Relaxed structures from a DFT study of a regular O atom near the interface of amorphous Al2O3 on amorphous In3GaZn2O8

They can include metastable forms and reference structures, such as a clean host or a free molecule. Learned potentials proposed many of the starting structures, and made any amorphous part.

A reaction's end (Al52Ga10HIn30O158Zn20, charge +1), relaxed in r2SCAN:
271
Lattice="11 0 0 0 11 0 0 0 26.1985" pbc="T T T"
O 7.534 9.478 0.239
O 0.323 10.065 0.222
In 8.265 3.535 0.395
In 2.546 3.757 0.641
O 5.518 7.173 0.608
Zn 6.962 0.253 0.829
Zn 3.553 0.414 0.798
O 9.194 5.219 1.01
Ga 5.734 5.28 1.081
In 3.429 7.413 1.127
O 1.304 7.729 1.148
In 9.398 9.109 1.093
O 5.985 3.232 1.201
O 3.851 5.219 1.416
In 0.077 6.025 1.439
Zn 0.047 2.418 1.65
O 9.177 2.242 1.705
O 3.299 9.682 1.694
O 3.283 2.072 1.912
Zn 1.354 9.721 1.964
O 1.025 3.994 2.265
O 5.862 0.123 2.421
O 9.453 7.496 2.417
O 0.875 0.791 2.567
O 8.855 10.531 2.565
In 5.332 2.116 2.828
O 6.522 5.676 2.764
Zn 8.458 5.736 2.751
O 3.915 7.268 3.168
Zn 4.133 5.203 3.447
Ga 10.327 0.086 3.523
Ga 2.339 1.556 3.486
Zn 8.868 2.731 3.541
O 0.578 6.516 3.617
O 0.258 9.442 3.63
In 4.284 9.46 3.56
O 7.164 1.971 3.954
O 9.443 4.508 4.02
Ga 10.202 7.737 4.134
O 3.589 0.401 4.246
O 4.722 3.54 4.207
O 6.157 8.928 4.187
In 7.271 10.704 4.166
In 0.654 4.442 4.327
Zn 2.309 7.132 4.33
O 10.048 1.509 4.601
In 6.436 6.905 4.608
O 2.661 5.296 4.836
O 1.774 2.59 4.894
O 8.555 7.138 5.021
O 2.956 8.745 5.22
Zn 1.182 9.5 5.391
In 6.318 2.889 5.647
O 8.867 10.168 5.567
O 6.864 5.007 5.693
O 10.862 8.1 5.905
Zn 4.318 0.505 6.049
O 6.348 0.486 5.989
In 8.972 4.987 6.084
In 3.14 3.916 6.23
O 0.124 4.856 6.311
O 5.14 6.925 6.27
In 9.179 1.047 6.485
Zn 1.188 1.602 6.538
O 4.511 2.382 6.609
O 8.137 2.953 6.752
In 8.899 8.418 6.871
O 1.171 10.67 6.873
Zn 0.398 6.574 7.088
In 3.893 8.266 7.138
Zn 5.871 5.489 7.332
O 10.618 2.029 7.508
O 4.299 10.308 7.611
O 9.376 6.428 7.667
O 2.129 2.843 7.751
O 1.799 7.767 7.873
O 7.167 8.73 7.987
In 6.44 10.756 8.008
O 4.179 4.721 8.08
Ga 0.941 9.476 8.229
O 8.374 0.545 8.387
In 4.007 2.538 8.707
O 10.184 9.145 8.79
O 5.96 1.712 8.91
In 7.793 2.773 8.86
O 6.838 4.824 8.92
In 0.383 3.026 9.117
O 4.381 8.034 9.248
Zn 8.646 5.599 9.267
O 9.448 3.853 9.726
Zn 2.289 7.503 9.828
In 6.572 8.164 9.929
O 1.819 9.65 9.851
In 3.958 10.11 9.876
O 3.26 1.076 10.002
In 4.825 5.202 10.06
In 9.269 0.072 10.189
O 6.084 10.212 10.191
Ga 10.166 8.047 10.346
O 10.859 1.34 10.38
O 1.832 3.745 10.406
O 8.511 7.199 10.421
O 0.538 6.899 10.623
Zn 1.5 0.436 10.671
O 4.636 3.245 10.72
Zn 5.963 1.627 10.918
O 7.961 1.672 10.881
O 3.209 6.307 11.065
O 6.026 6.485 11.164
O 9.862 9.511 11.523
Ga 3.003 2.754 11.569
In 9.238 2.949 11.872
In 1.427 5.31 11.865
O 3.74 9.53 12.006
Zn 7.881 6.381 12.155
O 2.108 1.295 12.323
In 4.496 7.473 12.303
O 10.837 4.013 12.463
O 7.983 4.535 12.649
O 5.312 1.227 12.681
O 6.261 8.571 12.668
Zn 5.524 10.343 12.777
O 2.903 4.083 12.852
O 10.017 1.389 13.296
Ga 9.927 8.958 13.303
O 8.71 7.557 13.509
Ga 0.837 1.439 13.599
In 2.463 9.469 13.64
O 0.629 8.376 13.733
O 0.918 5.658 14.049
O 3.403 7.537 14.007
Ga 5.891 2.034 14.201
Al 10.962 4.22 14.192
O 5.671 3.883 14.257
Al 7.5 4.199 14.308
Zn 3.837 4.478 14.376
O 7.702 2.403 14.474
In 7.14 8.517 14.575
O 1.313 10.947 14.57
O 0.935 2.868 14.747
O 6.339 10.455 14.668
O 9.402 9.915 14.825
Al 0.755 7.096 14.959
In 9.154 1.07 15.212
O 9.482 4.454 15.162
O 7.287 5.686 15.377
O 3.074 9.397 15.728
Al 3.639 7.645 15.849
O 5.243 1.572 15.93
O 4.045 5.776 15.898
O 10.214 7.257 15.872
O 5.62 7.688 15.937
Al 8.967 5.988 15.991
O 1.925 6.907 16.235
Al 6.138 0.063 16.284
O 3.007 3.533 16.281
Al 9.765 8.96 16.315
Al 1.818 10.529 16.257
Al 5.76 5.861 16.393
Al 1.237 2.642 16.505
O 8.08 8.451 16.63
O 10.399 2.05 16.709
Al 2.378 5.207 16.69
O 7.825 0.389 16.786
O 2.069 1.141 16.878
Al 4.538 2.879 16.944
O 0.29 9.724 16.937
O 0.656 4.326 17.034
O 5.723 4.194 17.229
Al 9.776 3.618 17.316
O 5.496 9.859 17.408
Al 6.527 8.281 17.486
O 8.887 5.205 17.586
O 8.034 2.91 17.779
O 3.86 7.756 17.878
O 6.601 6.425 17.972
Al 7.255 4.472 18.11
O 2.588 10.27 18.243
Al 7.911 1.26 18.313
Al 4.078 9.411 18.343
O 4.194 2.057 18.448
O 2.549 5.313 18.449
Al 2.54 1.149 18.701
Al 0.833 9.632 18.672
O 1.428 2.588 18.803
Al 2.709 6.968 18.962
O 10.187 3.517 19.143
Al 1.093 4.388 19.055
O 6.459 0.658 19.159
O 1.333 8.021 19.19
O 6.803 8.575 19.251
O 10.14 9.108 19.262
O 9.294 0.907 19.365
O 0.041 5.779 19.443
O 0.754 0.228 19.547
Al 10.859 1.878 19.497
Al 7.2 6.844 19.685
O 7.475 4.76 19.871
Al 9.424 5.059 19.91
Al 10.648 7.458 19.899
Al 5.048 1.589 19.952
O 8.909 6.832 20.027
O 4.533 9.394 20.155
Al 6.358 10.066 20.23
Al 9.444 10.366 20.242
O 3.347 0.913 20.398
O 3.437 6.789 20.566
O 5.892 2.884 20.949
O 1.825 4.335 20.907
O 5.932 6.438 20.886
O 7.929 10.204 21.049
O 0.392 1.93 21.258
Al 6.141 4.685 21.299
Al 4.82 7.804 21.315
Al 0.889 0.217 21.43
O 5.574 0.404 21.388
O 2.028 9.869 21.54
Al 3.752 10.505 21.47
O 9.822 4.661 21.606
O 0.114 7.454 21.623
Al 2.932 5.508 21.658
O 10.355 10.427 21.733
Al 1.322 3.12 22.074
O 6.11 8.793 22.111
Al 6.547 1.733 22.202
O 4.351 4.572 22.251
Al 1.644 8.187 22.369
Al 0.084 5.778 22.504
O 3.56 8.321 22.562
Al 7.54 9.587 22.649
O 8.156 2.334 22.686
O 7.15 4.855 22.836
O 1.866 6.335 22.808
O 2.695 2.394 23.002
Al 8.822 4.149 22.98
O 0.606 4.07 23.332
O 3.922 10.923 23.281
O 0.924 0.416 23.438
Al 10.424 10.035 23.438
Al 4.107 3.329 23.489
O 8.957 8.917 23.475
O 7.082 0.104 23.57
O 5.501 2.173 23.655
O 9.76 5.895 23.743
Al 2.558 0.829 23.858
O 0.71 8.819 23.863
O 4.995 6.52 24.066
Al 5.406 0.22 24.207
Al 6.505 5.767 24.226
Al 4.02 7.89 24.167
Al 8.497 1.503 24.252
Al 9.211 7.396 24.407
O 9.784 0.334 24.607
O 9.322 3.374 24.608
O 7.503 7.13 24.834
Al 0.055 3.85 24.968
O 5.215 9.23 24.961
O 4.007 3.393 25.27
Al 0.478 0.611 25.393
O 2.781 8.082 25.366
O 2.307 0.592 25.544
O 7.409 1.821 25.645
O 6.522 4.588 25.555
Al 0.963 8.417 25.628
Al 5.664 2.652 25.673
H 4.629 9.515 25.688
O 10.215 7.772 25.798
O 5.144 0.812 25.864
O 0.453 2.341 25.877
Al 6.538 8.193 25.86
O 0.994 4.97 25.965

A reaction's end (Al52Ga10HIn30O158Zn20, charge +1), relaxed in r2SCAN:
271
Lattice="11 0 0 0 11 0 0 0 26.1985" pbc="T T T"
O 0.32 10.088 0.203
In 8.23 3.586 0.272
O 7.615 9.607 0.283
Zn 3.518 0.356 0.718
In 2.579 3.773 0.655
O 5.591 7.304 0.691
Ga 5.764 5.388 1.033
Zn 7.805 0.55 1.052
O 5.995 3.209 1.081
O 9.333 5.045 1.133
In 3.496 7.505 1.101
In 9.436 9.041 1.075
O 1.337 7.784 1.169
O 3.889 5.266 1.405
In 0.115 6.06 1.403
O 9.045 2.122 1.616
Zn 10.975 2.388 1.605
H 5.714 10.551 1.681
O 3.345 9.722 1.783
O 3.324 2.021 1.913
Zn 1.363 9.743 1.941
O 6.149 0.215 2.231
O 1.055 3.86 2.275
O 9.441 7.454 2.409
O 0.878 0.769 2.577
O 8.896 10.514 2.577
In 5.341 2.182 2.721
Zn 8.472 5.665 2.749
O 6.536 5.656 2.762
O 3.86 7.253 3.189
Zn 4.135 5.194 3.417
Ga 2.37 1.53 3.472
Zn 8.826 2.673 3.494
Ga 10.373 0.053 3.555
O 0.544 6.444 3.591
O 0.263 9.399 3.64
In 4.145 9.345 3.722
O 7.113 1.887 3.906
O 9.419 4.416 4.034
Ga 10.187 7.685 4.126
O 6.125 8.947 4.094
O 3.653 0.376 4.241
O 4.747 3.53 4.172
In 7.305 10.652 4.248
In 0.641 4.361 4.3
Zn 2.247 7.059 4.335
O 9.994 1.484 4.585
In 6.447 6.899 4.572
O 2.654 5.234 4.804
O 1.789 2.524 4.905
O 8.538 7.133 5.014
O 2.867 8.659 5.298
Zn 1.111 9.465 5.432
In 6.31 2.878 5.606
O 8.902 10.133 5.599
O 6.868 4.989 5.678
O 10.85 8.029 5.898
O 6.372 0.462 6.01
Zn 4.34 0.504 6.063
In 8.977 4.918 6.094
In 3.12 3.9 6.239
O 5.164 6.946 6.242
O 0.138 4.831 6.28
In 9.203 1.027 6.513
Zn 1.205 1.576 6.565
O 4.52 2.381 6.599
O 8.112 2.914 6.738
In 8.909 8.363 6.896
O 1.105 10.651 6.896
Zn 0.402 6.527 7.101
In 3.887 8.22 7.178
Zn 5.871 5.482 7.306
O 10.618 2.104 7.46
O 4.306 10.277 7.597
O 9.376 6.365 7.663
O 2.139 2.82 7.768
O 1.788 7.733 7.895
O 7.173 8.705 7.991
In 6.454 10.733 8.027
O 4.171 4.733 8.058
Ga 0.931 9.446 8.254
O 8.389 0.535 8.406
In 4.016 2.531 8.708
O 10.178 9.087 8.777
O 5.959 1.694 8.913
In 7.78 2.763 8.858
O 6.823 4.814 8.907
In 0.376 3.013 9.132
Zn 8.632 5.577 9.28
O 4.393 8.014 9.259
O 9.432 3.83 9.729
Zn 2.265 7.498 9.856
In 6.578 8.153 9.944
O 1.826 9.624 9.86
In 3.97 10.093 9.881
O 3.276 1.051 9.985
In 4.811 5.213 10.049
In 9.245 0.081 10.237
O 6.098 10.2 10.181
O 10.88 1.292 10.324
O 1.827 3.752 10.405
O 8.502 7.181 10.42
Ga 10.152 8.033 10.356
O 0.52 6.887 10.637
Zn 1.523 0.427 10.67
O 4.624 3.251 10.705
Zn 5.947 1.629 10.926
O 7.945 1.675 10.893
O 3.203 6.309 11.068
O 6.016 6.479 11.166
O 9.845 9.504 11.519
Ga 2.999 2.776 11.579
In 9.198 2.966 11.904
In 1.419 5.314 11.875
O 3.742 9.533 12.003
Zn 7.868 6.394 12.169
O 2.102 1.315 12.311
In 4.496 7.47 12.313
O 10.828 4.009 12.451
O 7.942 4.545 12.623
O 5.296 1.238 12.683
O 6.258 8.58 12.661
Zn 5.509 10.351 12.804
O 2.908 4.101 12.856
O 10.008 1.384 13.274
Ga 9.919 8.971 13.309
O 8.701 7.572 13.505
Ga 0.829 1.454 13.592
In 2.454 9.476 13.635
O 0.622 8.385 13.717
O 0.903 5.672 14.036
O 3.393 7.543 14.003
Ga 5.886 2.059 14.195
Al 10.945 4.235 14.182
O 5.671 3.903 14.253
Al 7.509 4.226 14.305
O 7.704 2.419 14.439
Zn 3.836 4.49 14.391
In 7.13 8.525 14.58
O 1.309 10.961 14.556
O 0.916 2.882 14.738
O 6.339 10.472 14.664
O 9.396 9.934 14.82
Al 0.744 7.11 14.951
O 9.432 4.499 15.074
In 9.146 1.089 15.209
O 7.266 5.723 15.358
O 3.07 9.416 15.705
O 5.24 1.595 15.92
O 4.037 5.797 15.901
O 10.202 7.277 15.859
Al 3.634 7.665 15.851
O 5.611 7.711 15.933
Al 8.953 6.006 15.966
O 1.915 6.927 16.224
Al 6.135 0.086 16.282
O 2.998 3.556 16.271
Al 9.758 8.979 16.316
Al 1.82 10.551 16.25
Al 5.753 5.884 16.395
Al 1.218 2.668 16.505
O 8.072 8.475 16.622
O 10.376 2.085 16.694
Al 2.36 5.226 16.685
O 7.819 0.419 16.782
O 2.053 1.167 16.862
Al 4.531 2.899 16.941
O 0.283 9.751 16.918
O 0.632 4.356 17.011
O 5.719 4.214 17.223
Al 9.761 3.627 17.362
O 5.489 9.879 17.392
Al 6.523 8.307 17.487
O 8.872 5.212 17.551
O 8.023 2.928 17.806
O 3.849 7.787 17.862
O 6.595 6.449 17.969
Al 7.245 4.496 18.119
O 2.583 10.292 18.208
Al 7.901 1.273 18.327
Al 4.077 9.442 18.34
O 4.186 2.067 18.437
O 2.532 5.341 18.44
Al 2.524 1.17 18.693
Al 0.823 9.661 18.653
O 1.415 2.622 18.774
Al 2.689 7.003 18.937
Al 1.087 4.418 19.073
O 6.452 0.668 19.161
O 10.183 3.544 19.164
O 1.311 8.046 19.151
O 6.807 8.603 19.244
O 10.131 9.142 19.246
O 9.309 0.933 19.351
O 0.023 5.804 19.445
O 0.778 0.26 19.527
Al 10.866 1.904 19.51
Al 7.193 6.87 19.69
Al 5.046 1.615 19.948
O 7.473 4.8 19.876
Al 9.413 5.09 19.942
Al 10.645 7.492 19.897
O 8.904 6.866 20.037
O 4.514 9.431 20.138
Al 9.451 10.4 20.238
Al 6.359 10.067 20.273
O 3.322 0.949 20.397
O 3.4 6.845 20.544
O 5.862 2.925 20.948
O 1.819 4.363 20.893
O 5.906 6.469 20.873
O 7.949 10.268 21.062
O 0.428 1.955 21.252
Al 6.104 4.723 21.323
Al 4.793 7.839 21.286
Al 0.943 0.242 21.415
O 5.547 0.448 21.385
O 2.065 9.877 21.541
Al 3.774 10.556 21.473
O 9.81 4.676 21.626
Al 2.915 5.554 21.638
O 0.135 7.492 21.61
O 10.401 10.456 21.7
O 6.132 8.853 21.978
Al 1.351 3.147 22.081
O 4.336 4.647 22.224
Al 6.448 1.788 22.26
Al 1.686 8.197 22.377
Al 0.083 5.81 22.507
O 3.602 8.302 22.595
Al 7.54 9.604 22.64
O 8.121 2.325 22.681
O 7.148 4.916 22.846
O 1.857 6.351 22.803
O 2.74 2.457 23.01
Al 8.781 4.127 22.964
O 0.627 4.094 23.335
O 3.952 10.946 23.289
O 0.969 0.456 23.42
O 8.981 8.956 23.442
Al 10.454 10.047 23.391
Al 4.113 3.461 23.525
O 7.027 0.104 23.583
O 5.556 2.429 23.688
O 9.8 5.967 23.744
Al 2.613 0.891 23.864
O 0.727 8.845 23.857
Al 8.392 1.374 24.18
Al 6.549 5.869 24.245
O 4.965 6.463 24.155
Al 4.127 7.948 24.221
Al 9.237 7.449 24.391
Al 5.382 10.83 24.355
O 9.779 0.335 24.549
O 9.315 3.484 24.59
O 7.535 7.248 24.84
O 5.366 9.139 24.83
Al 0.044 3.89 24.96
Al 0.46 0.642 25.331
O 3.992 3.421 25.311
O 2.8 8.104 25.363
O 2.264 0.668 25.54
O 7.427 1.805 25.609
Al 5.607 2.488 25.605
Al 1.006 8.441 25.61
O 6.663 4.815 25.651
O 5.054 0.779 25.796
O 10.27 7.741 25.8
O 0.357 2.352 25.866
Al 6.564 8.345 25.867
O 1.02 4.969 25.986

A reaction's end (Al52Ga10HIn30O158Zn20, charge +1), relaxed in r2SCAN:
271
Lattice="11 0 0 0 11 0 0 0 26.1985" pbc="T T T"
O 0.32 10.053 0.219
O 7.586 9.51 0.252
In 8.244 3.549 0.362
In 2.553 3.748 0.643
O 5.533 7.207 0.62
Zn 3.56 0.403 0.793
O 9.233 5.173 1.038
Zn 7.346 0.334 1.056
Ga 5.735 5.293 1.068
In 3.442 7.423 1.131
In 9.436 9.064 1.079
O 5.974 3.227 1.188
O 1.312 7.728 1.152
O 3.852 5.228 1.41
In 0.099 6.011 1.439
Zn 10.996 2.409 1.643
O 9.104 2.193 1.676
O 3.296 9.685 1.709
O 3.279 2.066 1.911
Zn 1.352 9.728 1.962
O 1.007 3.963 2.266
O 5.932 0.132 2.412
O 9.45 7.478 2.416
O 8.841 10.549 2.51
O 0.859 0.789 2.564
Zn 8.455 5.722 2.744
In 5.334 2.102 2.814
O 6.522 5.673 2.758
O 3.92 7.262 3.176
Zn 4.134 5.19 3.438
Ga 10.307 0.083 3.516
Ga 2.331 1.555 3.478
Zn 8.853 2.736 3.523
O 0.577 6.505 3.616
O 0.227 9.438 3.617
In 4.274 9.451 3.572
O 7.163 1.975 3.966
O 9.438 4.499 4.021
Ga 10.195 7.72 4.132
O 3.595 0.405 4.236
O 4.722 3.528 4.194
O 6.143 8.927 4.21
In 7.244 10.707 4.195
In 0.648 4.428 4.325
Zn 2.309 7.12 4.33
O 10.03 1.513 4.583
In 6.423 6.898 4.602
O 2.657 5.282 4.826
O 1.768 2.579 4.894
O 8.545 7.136 5.016
O 2.935 8.743 5.215
Zn 1.161 9.498 5.38
O 8.866 10.174 5.543
In 6.304 2.9 5.642
O 6.856 5.012 5.692
O 10.851 8.096 5.899
Zn 4.307 0.513 6.048
O 6.338 0.494 6.002
In 8.966 4.981 6.084
In 3.126 3.918 6.236
O 0.121 4.856 6.308
O 5.12 6.919 6.263
In 9.169 1.056 6.474
Zn 1.184 1.595 6.539
O 4.502 2.388 6.609
O 8.126 2.958 6.75
In 8.891 8.417 6.861
O 1.155 10.666 6.864
Zn 0.39 6.573 7.088
In 3.883 8.268 7.133
Zn 5.859 5.492 7.331
O 10.61 2.039 7.494
O 4.288 10.309 7.605
O 9.37 6.426 7.662
O 2.122 2.837 7.753
O 1.791 7.767 7.868
O 7.159 8.729 7.972
In 6.431 10.757 8.012
O 4.168 4.721 8.081
Ga 0.934 9.476 8.225
O 8.37 0.544 8.376
In 4.001 2.539 8.709
O 10.176 9.144 8.782
O 5.953 1.713 8.913
In 7.785 2.773 8.858
O 6.829 4.826 8.916
In 0.375 3.025 9.113
O 4.375 8.034 9.24
Zn 8.64 5.598 9.264
O 9.441 3.852 9.72
Zn 2.282 7.504 9.824
O 1.813 9.648 9.846
In 6.566 8.159 9.915
In 3.954 10.107 9.875
O 3.259 1.071 9.998
In 4.817 5.203 10.061
In 9.264 0.071 10.181
O 6.082 10.205 10.183
Ga 10.159 8.048 10.341
O 10.857 1.335 10.366
O 1.829 3.747 10.4
O 8.504 7.2 10.414
O 0.53 6.898 10.614
Zn 1.498 0.438 10.667
O 4.629 3.247 10.721
Zn 5.957 1.631 10.921
O 7.957 1.669 10.875
O 3.204 6.312 11.062
O 6.019 6.489 11.159
O 9.857 9.512 11.517
Ga 2.996 2.761 11.571
In 9.229 2.949 11.87
In 1.422 5.314 11.858
O 3.737 9.532 12.004
Zn 7.875 6.385 12.152
O 2.103 1.299 12.318
In 4.493 7.475 12.302
O 10.836 4.008 12.448
O 7.969 4.536 12.632
O 5.311 1.228 12.683
O 6.255 8.571 12.672
Zn 5.521 10.344 12.784
O 2.9 4.09 12.851
O 10.013 1.387 13.29
Ga 9.924 8.962 13.299
O 8.707 7.56 13.503
Ga 0.832 1.441 13.596
In 2.46 9.47 13.641
O 0.626 8.38 13.73
O 0.908 5.663 14.035
O 3.4 7.537 14.007
Ga 5.889 2.041 14.2
Al 10.956 4.222 14.176
O 5.672 3.889 14.256
Al 7.509 4.206 14.301
Zn 3.839 4.484 14.374
O 7.701 2.406 14.465
In 7.137 8.514 14.577
O 1.315 10.952 14.57
O 0.929 2.873 14.741
O 6.339 10.455 14.67
O 9.403 9.918 14.822
Al 0.752 7.097 14.953
O 9.463 4.467 15.116
In 9.149 1.072 15.208
O 7.282 5.695 15.37
O 3.07 9.396 15.727
Al 3.637 7.644 15.85
O 5.241 1.574 15.929
O 4.043 5.776 15.9
O 10.21 7.258 15.866
O 5.617 7.69 15.94
Al 8.966 5.984 15.977
O 1.921 6.903 16.23
Al 6.137 0.065 16.285
O 3.003 3.534 16.28
Al 9.764 8.961 16.313
Al 1.817 10.531 16.257
Al 5.759 5.862 16.392
Al 1.231 2.645 16.498
O 8.078 8.458 16.629
O 10.393 2.055 16.701
Al 2.374 5.206 16.692
O 7.823 0.393 16.785
O 2.06 1.144 16.881
Al 4.536 2.88 16.944
O 0.29 9.724 16.936
O 0.649 4.325 17.035
O 5.724 4.194 17.227
Al 9.776 3.61 17.339
O 5.495 9.86 17.41
Al 6.528 8.282 17.487
O 8.887 5.197 17.569
O 8.033 2.909 17.791
O 3.858 7.756 17.88
O 6.604 6.424 17.972
Al 7.255 4.474 18.111
O 2.59 10.271 18.24
Al 7.913 1.257 18.316
Al 4.079 9.411 18.347
O 4.193 2.056 18.447
O 2.547 5.313 18.451
Al 2.536 1.149 18.703
Al 0.835 9.631 18.671
O 1.427 2.59 18.81
Al 2.711 6.968 18.967
Al 1.097 4.387 19.066
O 6.46 0.656 19.159
O 10.185 3.514 19.155
O 1.333 8.019 19.188
O 6.805 8.575 19.252
O 10.143 9.107 19.263
O 9.298 0.905 19.366
O 0.039 5.775 19.448
O 0.76 0.228 19.547
Al 10.863 1.877 19.509
Al 7.202 6.843 19.686
O 7.478 4.765 19.873
Al 9.424 5.058 19.923
Al 10.651 7.457 19.901
Al 5.048 1.59 19.952
O 8.911 6.832 20.03
O 4.536 9.393 20.159
Al 6.361 10.067 20.231
Al 9.448 10.364 20.243
O 3.348 0.913 20.401
O 3.436 6.79 20.571
O 5.892 2.888 20.948
O 1.828 4.334 20.914
O 5.932 6.44 20.888
O 7.933 10.201 21.049
O 0.402 1.928 21.264
Al 6.138 4.688 21.309
Al 4.822 7.805 21.321
Al 0.901 0.215 21.431
O 5.577 0.405 21.387
O 2.036 9.862 21.537
Al 3.757 10.507 21.473
O 9.821 4.654 21.613
O 0.119 7.45 21.624
Al 2.934 5.507 21.666
O 10.364 10.428 21.729
Al 1.332 3.115 22.085
O 6.114 8.793 22.116
Al 6.54 1.738 22.204
O 4.356 4.574 22.254
Al 1.653 8.181 22.37
Al 0.085 5.773 22.508
O 3.567 8.316 22.571
Al 7.548 9.582 22.649
O 8.153 2.33 22.691
O 7.149 4.862 22.848
O 1.865 6.331 22.814
O 2.705 2.396 23.017
Al 8.817 4.143 22.987
O 0.606 4.065 23.338
O 3.929 10.918 23.282
O 0.935 0.414 23.435
Al 10.437 10.035 23.431
Al 4.121 3.334 23.5
O 8.973 8.918 23.467
O 7.09 0.099 23.573
O 5.511 2.178 23.657
O 9.756 5.895 23.74
Al 2.57 0.827 23.87
O 0.722 8.818 23.862
O 4.998 6.521 24.072
Al 5.414 0.196 24.225
Al 8.47 1.467 24.248
Al 6.519 5.794 24.237
Al 4.041 7.904 24.178
Al 9.22 7.399 24.399
O 9.786 0.329 24.602
O 9.317 3.383 24.612
O 7.511 7.167 24.839
Al 0.051 3.845 24.973
O 5.241 9.245 24.97
O 4.022 3.408 25.278
Al 0.472 0.608 25.39
O 2.796 8.091 25.372
O 2.289 0.591 25.553
O 6.559 4.648 25.588
Al 0.981 8.409 25.623
O 7.407 1.798 25.659
Al 5.638 2.579 25.695
H 4.678 9.546 25.71
O 5.082 0.82 25.838
O 10.243 7.739 25.787
O 0.427 2.334 25.886
Al 6.571 8.234 25.891
O 1.008 4.957 25.966
